Relaxed structures: Im-3m K(100) on Fm-3m LiBr(100)

1 cell of K(100) on 2 of LiBr(100), with [010] along [001]; the film is strained by +2.6% and +2.6% in the plane and −3.1% along its normal. The learned potential PET-MAD placed the film on the substrate, for up to three pairs of terminations. DFT then relaxed up to 6 Å on each side of the interface, with the rest of the substrate held and the rest of the film rigid, and the same atoms of each slab alone.

The interface (Br14K5Li14), relaxed in r2SCAN+rVV10:
33
Lattice="3.8478 3.8478 0 -3.8478 3.8478 0 0 0 43.2" pbc="T T F"
Br -1.922 5.768 6.793
Br 1.925 5.768 6.793
Li 0.002 0.001 7.028
Li 0.002 3.849 7.028
Li -1.912 1.931 9.507
Li -1.912 5.779 9.507
Br 0.002 3.845 9.591
Br 0.002 7.692 9.591
Li 0 0 12.274
Br -1.924 1.924 12.274
Br 1.924 1.924 12.274
Li 0 3.848 12.274
Br 0 0 14.995
Li -1.924 1.924 14.995
Li 1.924 1.924 14.995
Br 0 3.848 14.995
Li 0 0 17.715
Br -1.924 1.924 17.715
Br 1.924 1.924 17.715
Li 0 3.848 17.715
Br -0.002 0.036 20.405
Br -0.003 3.871 20.447
Li -1.942 1.954 20.497
Li 1.935 1.956 20.495
Li -0.005 0.118 22.941
Li -0.009 3.85 23.103
Br -1.952 1.973 23.225
Br 1.944 1.972 23.226
K -0.045 6.532 26.515
K -0.042 2.794 28.951
K -0.045 6.702 31.497
K -0.043 2.849 34.065
K -0.043 6.7 36.633

The strained slab of Im-3m K(100) alone (K5), relaxed in r2SCAN+rVV10:
5
Lattice="3.8478 3.8478 0 -3.8478 3.8478 0 0 0 24" pbc="T T F"
K -0.019 6.791 6.907
K -0.036 2.939 9.485
K -0.051 6.793 11.957
K -0.05 2.94 14.525
K -0.05 6.792 17.093
